Relaxed surfaces of AlCd (P4/nmm)

Miller indices refer to the conventional cell with roughly a = 2.9 Å, c = 26.0 Å. A slab's termination, or an adsorbate's site, needn't be the most stable one. Unless it was free, the lattice is the bulk crystal's, which may come from another functional.

A (001) slab (6 Al and 6 Cd atoms), relaxed in r2SCAN+rVV10:
12
Lattice="2.9835 0 0 0 2.9835 0 0 0 37.1655" pbc="T T F"
Cd 2.238 2.238 6.973
Cd 0.746 0.746 9.404
Cd 2.238 2.238 11.715
Al 0.746 0.746 13.845
Al 2.238 2.238 15.733
Al 0.746 0.746 17.616
Al 2.238 2.238 19.55
Al 0.746 0.746 21.432
Al 2.238 2.238 23.321
Cd 0.746 0.746 25.45
Cd 2.238 2.238 27.761
Cd 0.746 0.746 30.192

A (106) slab (30 Al and 30 Cd atoms), relaxed in r2SCAN+rVV10 with the first 12 atoms held:
60
Lattice="2.9835 0 0 0 30.7965 0 0 0 24.731" pbc="T T F"
Al 0.746 30.695 12.045
Cd 2.238 2.507 12.076
Cd 0.746 5.244 12.198
Al 2.238 28.307 12.174
Cd 2.238 7.97 12.312
Al 0.746 25.925 12.305
Cd 0.746 10.687 12.419
Al 2.238 23.528 12.426
Cd 2.238 13.412 12.533
Al 0.746 21.146 12.557
Cd 0.746 16.149 12.655
Al 2.238 18.759 12.686
Cd 2.238 5.997 6.999
Cd 0.746 8.886 7.039
Cd 2.238 11.633 7.116
Cd 0.746 14.309 7.222
Cd 2.238 16.94 7.346
Al 0.746 3.228 7.386
Al 2.238 0.772 7.501
Cd 0.746 19.547 7.493
Al 2.238 26.721 7.644
Al 0.746 29.129 7.562
Al 0.746 24.333 7.794
Al 2.238 21.982 7.903
Cd 0.746 7.115 9.635
Al 0.746 1.595 9.732
Cd 2.238 4.366 9.668
Cd 2.238 9.822 9.751
Al 2.238 29.926 9.819
Cd 0.746 12.501 9.865
Al 0.746 27.521 9.926
Cd 2.238 15.168 9.997
Cd 0.746 17.82 10.123
Al 2.238 25.111 10.054
Al 0.746 22.712 10.179
Al 2.238 20.342 10.281
Al 0.746 29.112 14.45
Cd 2.238 0.837 14.608
Al 2.238 26.741 14.552
Cd 0.746 3.489 14.734
Al 0.746 24.342 14.677
Al 2.238 21.932 14.805
Cd 2.238 6.156 14.866
Al 0.746 19.527 14.912
Cd 0.746 8.835 14.98
Al 2.238 17.062 14.999
Cd 2.238 11.542 15.096
Cd 0.746 14.29 15.063
Al 0.746 27.471 16.828
Al 2.238 25.12 16.937
Al 0.746 22.732 17.087
Al 0.746 17.884 17.23
Al 2.238 20.325 17.169
Cd 2.238 29.907 17.238
Al 2.238 15.429 17.345
Cd 0.746 1.717 17.385
Cd 2.238 4.348 17.509
Cd 0.746 7.024 17.615
Cd 2.238 9.771 17.692
Cd 0.746 12.66 17.732

A (107) slab (30 Al and 30 Cd atoms), relaxed in r2SCAN+rVV10 with the first 18 atoms held:
60
Lattice="2.9835 0 0 0 32.6212 0 0 0 25.5298" pbc="T T F"
Cd 2.238 30.691 10.823
Cd 0.746 0.79 11.148
Cd 2.238 3.499 11.464
Cd 0.746 6.201 11.774
Cd 2.238 8.91 12.09
Cd 0.746 11.631 12.415
Al 2.238 14.23 12.64
Al 0.746 16.62 12.69
Al 2.238 19.006 12.736
Al 0.746 21.405 12.794
Al 2.238 23.791 12.84
Al 0.746 26.181 12.89
Cd 2.238 28.78 13.115
Cd 0.746 31.501 13.44
Cd 2.238 1.589 13.756
Cd 0.746 4.291 14.066
Cd 2.238 7 14.382
Cd 0.746 9.72 14.707
Cd 0.746 10.376 7.077
Cd 2.238 12.967 7.209
Cd 0.746 15.521 7.503
Al 2.238 17.879 8.108
Al 0.746 20.21 8.174
Al 2.238 22.572 8.193
Al 0.746 24.961 8.288
Cd 2.238 32.561 8.326
Al 2.238 27.371 8.404
Al 0.746 29.819 8.427
Cd 0.746 2.746 8.662
Cd 2.238 5.446 8.961
Cd 0.746 8.104 9.075
Cd 2.238 10.811 9.795
Cd 0.746 13.495 10.013
Al 2.238 16.006 10.361
Al 0.746 18.372 10.439
Al 2.238 20.774 10.489
Al 0.746 23.169 10.536
Al 2.238 25.564 10.61
Al 0.746 28.016 10.692
Al 2.238 12.395 14.837
Al 0.746 14.847 14.92
Al 2.238 17.242 14.994
Al 0.746 19.637 15.041
Al 2.238 22.039 15.091
Al 0.746 24.405 15.169
Cd 2.238 26.916 15.517
Cd 0.746 29.6 15.735
Cd 2.238 32.307 16.455
Cd 0.746 2.344 16.569
Cd 2.238 5.043 16.868
Al 2.238 10.592 17.102
Al 0.746 13.041 17.126
Cd 0.746 7.85 17.203
Al 2.238 15.45 17.242
Al 0.746 17.839 17.337
Al 2.238 20.202 17.356
Al 0.746 22.532 17.422
Cd 2.238 24.89 18.027
Cd 0.746 27.445 18.321
Cd 2.238 30.035 18.453

A (108) slab (30 Al and 30 Cd atoms), relaxed in r2SCAN+rVV10 with the first 22 atoms held:
60
Lattice="2.9835 0 0 0 34.6073 0 0 0 24.8552" pbc="T T F"
Cd 0.746 3.209 10.511
Al 2.238 22.747 10.58
Al 0.746 25.128 10.788
Cd 2.238 5.891 11.006
Cd 2.238 27.707 11.184
Cd 0.746 8.584 11.511
Cd 0.746 30.4 11.689
Al 2.238 11.163 11.907
Al 0.746 13.545 12.115
Cd 2.238 33.083 12.184
Al 2.238 15.922 12.319
Al 0.746 18.312 12.536
Cd 0.746 1.151 12.672
Al 2.238 20.689 12.74
Al 0.746 23.071 12.948
Cd 2.238 3.833 13.166
Cd 2.238 25.65 13.344
Cd 0.746 6.526 13.671
Cd 0.746 28.343 13.849
Al 2.238 9.105 14.068
Al 0.746 11.487 14.276
Cd 2.238 31.025 14.344
Cd 0.746 12.848 6.875
Cd 0.746 0.938 7.473
Al 2.238 15.212 7.624
Cd 2.238 3.456 7.693
Al 0.746 17.504 7.84
Cd 0.746 5.899 8.133
Al 2.238 19.84 8.053
Al 0.746 22.205 8.252
Al 2.238 24.61 8.444
Cd 2.238 8.311 8.696
Al 0.746 27.042 8.675
Cd 2.238 29.697 8.794
Cd 0.746 10.786 9.03
Cd 0.746 32.397 9.262
Al 2.238 13.146 9.769
Cd 2.238 0.46 10.001
Al 0.746 15.512 9.983
Al 2.238 17.889 10.196
Al 0.746 20.318 10.419
Al 2.238 13.916 14.437
Al 0.746 16.345 14.659
Al 2.238 18.722 14.872
Cd 0.746 33.774 14.854
Al 0.746 21.088 15.087
Cd 2.238 1.837 15.593
Cd 2.238 23.447 15.825
Cd 0.746 4.536 16.062
Al 2.238 7.192 16.18
Cd 0.746 25.922 16.159
Al 0.746 9.624 16.411
Al 2.238 12.028 16.603
Cd 2.238 28.335 16.722
Al 0.746 14.394 16.802
Al 2.238 16.729 17.015
Al 0.746 19.022 17.232
Cd 0.746 30.778 17.162
Cd 2.238 33.296 17.383
Cd 2.238 21.386 17.98

A (108) slab (30 Al and 30 Cd atoms), relaxed in r2SCAN+rVV10 with the first 26 atoms held:
60
Lattice="2.9835 0 0 0 34.6073 0 0 0 26.8543" pbc="T T F"
Al 2.238 20.037 11.159
Al 0.746 22.427 11.375
Cd 0.746 5.266 11.511
Al 2.238 24.805 11.579
Al 0.746 27.186 11.787
Cd 2.238 7.949 12.006
Cd 2.238 29.765 12.184
Cd 0.746 10.642 12.51
Cd 0.746 32.458 12.688
Al 2.238 13.221 12.907
Al 0.746 15.602 13.115
Cd 2.238 0.533 13.183
Al 2.238 17.979 13.319
Al 0.746 20.37 13.535
Cd 0.746 3.209 13.671
Al 2.238 22.747 13.739
Al 0.746 25.128 13.948
Cd 2.238 5.891 14.166
Cd 2.238 27.707 14.344
Cd 0.746 8.584 14.671
Cd 0.746 30.4 14.849
Al 2.238 11.163 15.067
Al 0.746 13.545 15.275
Cd 2.238 33.083 15.344
Al 2.238 15.922 15.479
Al 0.746 18.312 15.696
Cd 0.746 9.814 7.286
Cd 2.238 12.422 7.389
Cd 0.746 14.96 7.798
Al 2.238 17.243 8.618
Al 0.746 19.563 8.816
Al 2.238 21.922 8.995
Cd 0.746 7.427 9.223
Al 0.746 24.297 9.227
Al 2.238 26.696 9.457
Al 0.746 29.126 9.689
Cd 2.238 10.173 9.921
Cd 2.238 31.872 9.867
Cd 0.746 12.798 10.228
Cd 0.746 0.017 10.368
Cd 2.238 2.687 10.768
Al 2.238 15.244 10.75
Al 0.746 17.611 10.981
Al 2.238 20.738 15.873
Cd 0.746 1.055 16.086
Al 0.746 23.105 16.104
Cd 2.238 3.725 16.486
Cd 2.238 25.551 16.627
Cd 0.746 28.176 16.933
Cd 0.746 6.478 16.987
Al 2.238 9.223 17.165
Al 0.746 11.653 17.397
Al 2.238 14.052 17.628
Cd 2.238 30.922 17.631
Al 0.746 16.427 17.86
Al 2.238 18.786 18.039
Al 0.746 21.106 18.237
Cd 2.238 23.389 19.056
Cd 0.746 25.927 19.465
Cd 2.238 28.535 19.568

A (103) slab (24 Al and 24 Cd atoms), relaxed in r2SCAN+rVV10 with the first 18 atoms held:
48
Lattice="2.9835 0 0 0 27.756 0 0 0 25.1301" pbc="T T F"
Cd 2.238 10.873 10.669
Al 0.746 21.87 10.949
Cd 0.746 8.17 11.034
Cd 2.238 5.475 11.403
Al 2.238 19.531 11.487
Cd 0.746 2.772 11.768
Al 0.746 17.209 12.034
Cd 2.238 0.056 12.127
Al 2.238 14.881 12.577
Al 0.746 25.238 12.553
Cd 0.746 12.306 13.004
Al 2.238 22.91 13.096
Cd 2.238 9.59 13.362
Al 0.746 20.587 13.643
Cd 0.746 6.887 13.727
Cd 2.238 4.193 14.096
Al 2.238 18.248 14.181
Cd 0.746 1.489 14.461
Cd 0.746 14.602 7.41
Al 2.238 17.077 7.385
Cd 2.238 12.001 7.705
Al 2.238 25.154 7.888
Cd 0.746 9.407 8.102
Al 0.746 22.882 8.382
Cd 2.238 6.793 8.473
Cd 0.746 4.139 8.848
Al 2.238 20.586 8.858
Cd 2.238 1.448 9.224
Al 0.746 18.305 9.354
Al 0.746 26.634 9.788
Al 2.238 15.983 9.958
Cd 0.746 13.477 10.265
Al 2.238 24.201 10.466
Al 0.746 15.918 14.664
Cd 2.238 26.641 14.865
Al 0.746 24.135 15.172
Al 2.238 13.484 15.342
Al 2.238 21.813 15.776
Cd 0.746 10.914 15.906
Cd 2.238 8.223 16.282
Al 0.746 19.532 16.272
Cd 0.746 5.569 16.657
Al 2.238 17.237 16.748
Cd 2.238 2.956 17.028
Al 0.746 14.965 17.242
Cd 0.746 0.361 17.425
Al 0.746 23.041 17.745
Cd 2.238 25.517 17.72

A (001) slab (30 Al and 30 Cd atoms), relaxed in r2SCAN+rVV10:
60
Lattice="4.2193 0 0 0 25.0594 0 0 0 22.8187" pbc="T T F"
Cd 2.11 6.829 6.916
Cd 0 9.127 6.857
Cd 2.11 11.399 6.873
Cd 0 13.66 6.873
Cd 2.11 15.932 6.857
Cd 0 18.231 6.916
Al 0 4.736 7.309
Al 2.11 20.323 7.309
Al 0 0.95 7.379
Al 2.11 2.861 7.354
Al 0 22.198 7.354
Al 2.11 24.11 7.379
Cd 0 6.94 9.237
Cd 2.11 9.167 9.166
Cd 0 11.406 9.182
Cd 2.11 13.654 9.182
Cd 0 15.892 9.166
Cd 2.11 18.119 9.237
Al 2.11 4.804 9.346
Al 0 20.256 9.346
Al 2.11 0.964 9.408
Al 0 2.878 9.391
Al 2.11 22.181 9.391
Al 0 24.095 9.408
Al 0 0.965 11.409
Al 2.11 2.892 11.409
Al 0 4.785 11.409
Cd 2.11 6.917 11.409
Cd 0 9.169 11.409
Cd 2.11 11.403 11.409
Cd 0 13.657 11.409
Cd 2.11 15.89 11.409
Cd 0 18.142 11.409
Al 2.11 20.275 11.409
Al 0 22.167 11.409
Al 2.11 24.094 11.409
Al 2.11 0.964 13.411
Al 0 2.878 13.427
Al 2.11 22.181 13.427
Al 0 24.095 13.411
Al 2.11 4.804 13.473
Al 0 20.256 13.473
Cd 0 6.94 13.582
Cd 0 11.406 13.637
Cd 2.11 13.654 13.637
Cd 2.11 18.119 13.582
Cd 2.11 9.167 13.653
Cd 0 15.892 13.653
Al 0 0.95 15.439
Al 2.11 24.11 15.439
Al 2.11 2.861 15.465
Al 0 4.736 15.51
Al 2.11 20.323 15.51
Al 0 22.198 15.465
Cd 2.11 6.829 15.903
Cd 2.11 11.399 15.945
Cd 0 13.66 15.945
Cd 0 18.231 15.903
Cd 0 9.127 15.962
Cd 2.11 15.932 15.962

A (109) slab (36 Al and 36 Cd atoms), relaxed in r2SCAN+rVV10 with the first 26 atoms held:
72
Lattice="2.9835 0 0 0 36.7286 0 0 0 26.2975" pbc="T T F"
Al 0.746 21.92 10.965
Al 2.238 7.913 11.261
Cd 0.746 34.602 11.435
Cd 2.238 24.471 11.512
Al 0.746 10.278 11.609
Al 2.238 12.639 11.953
Cd 2.238 0.522 12.087
Cd 0.746 27.13 12.175
Al 0.746 15.012 12.309
Cd 0.746 3.18 12.749
Al 2.238 17.374 12.653
Cd 2.238 29.779 12.826
Al 0.746 19.739 13.001
Al 2.238 5.732 13.297
Cd 2.238 22.29 13.548
Cd 0.746 32.421 13.471
Al 0.746 8.097 13.645
Al 2.238 10.458 13.988
Cd 2.238 35.069 14.123
Cd 0.746 24.949 14.21
Al 0.746 12.831 14.345
Al 2.238 15.192 14.688
Cd 0.746 0.999 14.785
Cd 2.238 27.597 14.862
Al 0.746 17.558 15.036
Al 2.238 3.551 15.332
Cd 0.746 2.917 7.17
Al 2.238 12.061 7.217
Cd 2.238 5.426 7.621
Al 0.746 14.362 7.586
Cd 2.238 30.127 7.696
Al 2.238 16.702 7.938
Cd 0.746 32.625 7.916
Cd 0.746 7.864 8.244
Al 0.746 19.066 8.304
Al 2.238 21.448 8.601
Cd 2.238 34.986 8.649
Al 0.746 23.849 8.955
Cd 0.746 0.663 9.143
Al 2.238 10.053 9.202
Cd 2.238 26.466 9.167
Al 0.746 12.372 9.611
Al 2.238 14.704 9.96
Cd 0.746 29.125 10.031
Cd 2.238 3.036 10.051
Al 0.746 17.087 10.321
Cd 0.746 5.546 10.542
Cd 2.238 31.961 10.645
Al 2.238 19.471 10.663
Al 0.746 5.999 15.634
Cd 0.746 30.238 15.652
Cd 2.238 19.925 15.756
Al 2.238 8.383 15.977
Cd 0.746 22.435 16.247
Al 0.746 10.766 16.337
Cd 2.238 33.074 16.266
Al 2.238 13.098 16.687
Al 0.746 15.417 17.096
Cd 0.746 35.733 17.13
Cd 2.238 24.807 17.155
Al 2.238 1.621 17.343
Cd 0.746 27.214 17.649
Al 0.746 4.022 17.696
Al 2.238 6.405 17.993
Cd 2.238 17.607 18.054
Al 0.746 8.769 18.359
Cd 2.238 29.575 18.381
Cd 0.746 32.072 18.602
Al 2.238 11.108 18.712
Cd 0.746 20.045 18.677
Al 0.746 13.41 19.08
Cd 2.238 22.553 19.128

A (109) slab (36 Al and 36 Cd atoms), relaxed in r2SCAN+rVV10 with the first 42 atoms held:
72
Lattice="2.9835 0 0 0 36.7286 0 0 0 30.0204" pbc="T T F"
Al 0.746 16.822 11.435
Al 2.238 19.183 11.778
Cd 2.238 7.066 11.913
Cd 0.746 33.673 12.001
Al 0.746 21.556 12.135
Al 2.238 23.917 12.479
Cd 0.746 9.724 12.575
Cd 2.238 36.322 12.652
Al 0.746 26.282 12.826
Al 2.238 12.275 13.123
Cd 0.746 2.236 13.297
Cd 2.238 28.834 13.374
Al 0.746 14.641 13.47
Al 2.238 17.002 13.814
Cd 2.238 4.884 13.949
Cd 0.746 31.492 14.036
Al 0.746 19.375 14.171
Al 2.238 21.736 14.514
Cd 0.746 7.543 14.611
Cd 2.238 34.141 14.688
Al 0.746 24.101 14.862
Al 2.238 10.094 15.158
Cd 0.746 0.054 15.332
Cd 2.238 26.653 15.41
Al 0.746 12.459 15.506
Al 2.238 14.82 15.85
Cd 2.238 2.703 15.984
Cd 0.746 29.311 16.072
Al 0.746 17.194 16.206
Al 2.238 19.555 16.55
Cd 0.746 5.362 16.646
Cd 2.238 31.96 16.724
Al 0.746 21.92 16.898
Al 2.238 7.913 17.194
Cd 2.238 24.471 17.445
Cd 0.746 34.602 17.368
Al 0.746 10.278 17.542
Al 2.238 12.639 17.885
Cd 2.238 0.522 18.02
Cd 0.746 27.13 18.107
Al 0.746 15.012 18.242
Al 2.238 17.374 18.585
Cd 0.746 9.211 7.348
Cd 2.238 11.812 7.539
Cd 0.746 14.309 8.165
Al 2.238 16.573 9.077
Cd 0.746 6.753 9.161
Al 0.746 18.857 9.413
Al 2.238 21.204 9.754
Cd 2.238 9.462 9.979
Al 0.746 23.566 10.112
Cd 0.746 12.066 10.414
Al 2.238 25.941 10.463
Al 0.746 28.343 10.838
Cd 0.746 4.366 11.083
Al 2.238 14.453 11.097
Cd 2.238 31.022 11.157
Cd 0.746 3.173 18.864
Al 0.746 19.743 18.923
Cd 2.238 29.829 18.938
Al 2.238 5.852 19.182
Al 0.746 8.254 19.557
Cd 2.238 22.129 19.606
Al 2.238 10.629 19.909
Cd 0.746 24.733 20.042
Al 0.746 12.991 20.266
Al 2.238 15.339 20.608
Al 0.746 17.623 20.943
Cd 2.238 27.442 20.859
Cd 2.238 19.887 21.856
Cd 0.746 22.383 22.481
Cd 2.238 24.984 22.673

A (103) slab (24 Al and 24 Cd atoms), relaxed in r2SCAN+rVV10 with the first 20 atoms held:
48
Lattice="2.9835 0 0 0 27.756 0 0 0 26.2175" pbc="T T F"
Al 2.238 24.193 10.946
Cd 2.238 10.873 11.212
Al 0.746 21.87 11.493
Cd 0.746 8.17 11.577
Cd 2.238 5.475 11.946
Al 2.238 19.531 12.031
Cd 0.746 2.772 12.311
Al 0.746 17.209 12.577
Cd 2.238 0.056 12.67
Al 2.238 14.881 13.121
Al 0.746 25.238 13.096
Cd 0.746 12.306 13.547
Al 2.238 22.91 13.64
Cd 2.238 9.59 13.906
Al 0.746 20.587 14.186
Cd 0.746 6.887 14.271
Cd 2.238 4.193 14.64
Al 2.238 18.248 14.725
Cd 0.746 1.489 15.005
Al 0.746 15.926 15.271
Al 0.746 19.173 7.431
Cd 0.746 14.476 7.902
Al 2.238 16.938 7.987
Cd 2.238 11.905 8.197
Cd 0.746 9.355 8.664
Cd 2.238 6.731 9.043
Al 0.746 22.903 8.976
Cd 0.746 4.073 9.39
Al 2.238 20.568 9.367
Cd 2.238 1.368 9.771
Al 0.746 18.245 10.017
Al 0.746 26.575 10.449
Al 2.238 15.928 10.56
Cd 0.746 13.442 10.781
Cd 2.238 26.676 15.437
Al 0.746 24.19 15.658
Al 2.238 13.543 15.769
Al 2.238 21.873 16.201
Cd 0.746 10.994 16.447
Cd 2.238 8.29 16.828
Al 0.746 19.55 16.851
Cd 0.746 5.632 17.174
Al 2.238 17.216 17.241
Cd 2.238 3.008 17.554
Cd 0.746 0.457 18.021
Al 0.746 23.18 18.23
Cd 2.238 25.643 18.315
Al 2.238 20.945 18.786

A (112) slab (54 Al and 54 Cd atoms), relaxed in r2SCAN+rVV10:
108
Lattice="4.2193 0 0 0 26.4421 0 0 0 32.1902" pbc="T T F"
Cd 0 13.998 7.122
Cd 2.11 8.858 7.252
Cd 0 11.015 7.649
Cd 0 3.604 7.668
Al 2.11 1.616 7.821
Al 0 20.287 7.811
Cd 2.11 5.928 7.876
Cd 2.11 16.003 7.875
Al 2.11 22.014 8.216
Al 0 23.804 8.71
Cd 2.11 12.964 8.853
Al 0 17.785 8.886
Al 2.11 25.654 9.103
Cd 0 8.208 9.168
Al 0 1.118 9.586
Al 2.11 19.598 9.584
Cd 2.11 3.387 10.007
Cd 2.11 10.346 10.126
Cd 0 15.173 10.073
Cd 0 5.513 10.235
Al 0 21.471 10.232
Al 2.11 23.332 10.669
Al 2.11 17.159 10.83
Cd 0 12.391 10.991
Al 0 25.197 11.114
Cd 2.11 7.625 11.251
Al 0 18.979 11.468
Al 2.11 0.601 11.562
Cd 0 2.755 12.006
Cd 2.11 14.525 12.059
Al 2.11 20.87 12.063
Cd 0 9.741 12.304
Cd 2.11 4.988 12.536
Al 0 22.79 12.595
Al 0 16.571 12.824
Al 2.11 24.661 13.075
Cd 2.11 11.798 13.155
Cd 0 7.053 13.398
Al 2.11 18.413 13.356
Al 0 0.078 13.554
Al 0 20.317 13.937
Cd 2.11 2.216 14.025
Cd 0 13.904 14.078
Cd 2.11 9.139 14.448
Al 2.11 22.229 14.487
Cd 0 4.389 14.682
Al 2.11 15.985 14.738
Al 0 24.134 15.018
Cd 0 11.2 15.347
Al 0 17.864 15.271
Al 2.11 26.005 15.52
Cd 2.11 6.463 15.583
Al 2.11 19.758 15.822
Cd 0 1.666 16.067
Cd 2.11 13.331 16.124
Al 0 21.681 16.368
Cd 0 8.533 16.607
Al 0 15.434 16.67
Cd 2.11 3.797 16.843
Al 2.11 23.574 16.919
Al 2.11 17.305 17.173
Cd 2.11 10.608 17.508
Al 0 25.454 17.453
Cd 0 5.857 17.742
Al 0 19.21 17.703
Cd 2.11 1.092 18.112
Cd 0 12.78 18.166
Al 2.11 21.122 18.253
Al 2.11 14.918 18.637
Cd 2.11 7.943 18.792
Al 0 23.025 18.834
Cd 0 3.199 19.035
Al 0 16.777 19.115
Al 2.11 24.867 19.366
Al 2.11 18.649 19.595
Cd 0 10.008 19.654
Cd 2.11 5.255 19.887
Cd 0 0.471 20.132
Al 0 20.569 20.127
Cd 2.11 12.242 20.184
Al 0 14.396 20.628
Al 2.11 22.459 20.722
Cd 0 7.371 20.939
Al 2.11 16.242 21.076
Cd 2.11 2.605 21.199
Al 0 24.28 21.36
Al 0 18.107 21.522
Cd 2.11 9.483 21.955
Al 2.11 19.968 21.958
Cd 0 4.65 22.065
Cd 2.11 26.266 22.117
Cd 0 11.609 22.183
Al 2.11 13.878 22.604
Al 0 21.841 22.606
Cd 2.11 6.788 23.022
Al 0 15.784 23.087
Cd 0 2.032 23.338
Al 2.11 23.653 23.305
Al 2.11 17.634 23.48
Al 0 19.424 23.974
Cd 0 9.069 24.314
Cd 0 25.435 24.315
Al 0 13.381 24.37
Al 2.11 21.152 24.379
Cd 2.11 3.982 24.541
Cd 2.11 11.392 24.523
Cd 0 6.138 24.939
Cd 2.11 0.998 25.068

A (113) slab (36 Al and 36 Cd atoms), relaxed in r2SCAN+rVV10:
72
Lattice="4.2193 0 0 2.1097 27.189 0 0 0 25.8167" pbc="T T F"
Cd 4.225 7.862 7.405
Cd 2.112 12.911 7.396
Al 4.218 1.1 7.486
Cd 4.213 17.885 7.461
Al 2.106 2.795 7.869
Cd 4.222 4.95 7.892
Cd 2.113 10.001 7.946
Cd 4.211 14.961 7.853
Al 4.219 23.988 8.04
Al 2.103 19.618 8.369
Al 2.111 25.735 8.489
Al 4.217 21.412 8.994
Cd 4.221 12.01 9.247
Al 2.109 0.376 9.268
Cd 2.118 7.168 9.323
Cd 2.099 16.817 9.283
Al 2.109 23.247 9.774
Al 4.22 2.255 9.938
Cd 2.118 4.401 10.271
Cd 4.222 9.264 10.333
Al 4.217 18.881 10.285
Cd 2.102 14.103 10.357
Al 4.219 25.093 10.509
Al 2.107 20.704 10.912
Al 2.111 26.886 11.115
Cd 4.228 6.446 11.343
Cd 2.11 11.286 11.326
Cd 4.209 16.146 11.381
Al 4.219 22.521 11.622
Al 2.112 1.508 11.79
Al 2.107 18.183 12.153
Al 2.112 24.371 12.337
Cd 4.226 3.639 12.402
Cd 2.112 8.5 12.436
Cd 4.213 13.333 12.435
Al 4.219 19.991 12.801
Al 4.219 26.202 13.016
Cd 2.116 5.671 13.382
Cd 4.217 10.504 13.381
Cd 2.103 15.365 13.414
Al 2.107 21.822 13.48
Al 4.222 0.821 13.663
Al 4.217 17.496 14.027
Al 4.219 23.673 14.195
Cd 2.12 2.858 14.435
Cd 4.219 7.718 14.491
Cd 2.101 12.558 14.474
Al 2.108 19.307 14.702
Al 2.112 25.489 14.905
Al 4.22 21.101 15.308
Al 2.112 0.123 15.531
Cd 4.227 4.901 15.46
Cd 2.107 9.74 15.484
Cd 4.211 14.603 15.545
Al 2.109 16.749 15.879
Al 2.11 22.947 16.043
Cd 4.23 2.187 16.533
Cd 4.211 11.836 16.494
Al 4.22 18.629 16.549
Cd 2.108 6.994 16.57
Al 4.222 24.781 16.822
Al 2.109 20.458 17.328
Al 2.116 26.576 17.448
Al 4.219 22.205 17.777
Cd 4.216 9.003 17.87
Cd 2.107 14.055 17.925
Al 4.223 16.21 17.948
Cd 2.118 4.043 17.964
Al 2.111 17.904 18.33
Cd 2.116 1.119 18.356
Cd 4.217 6.094 18.42
Cd 2.104 11.142 18.411
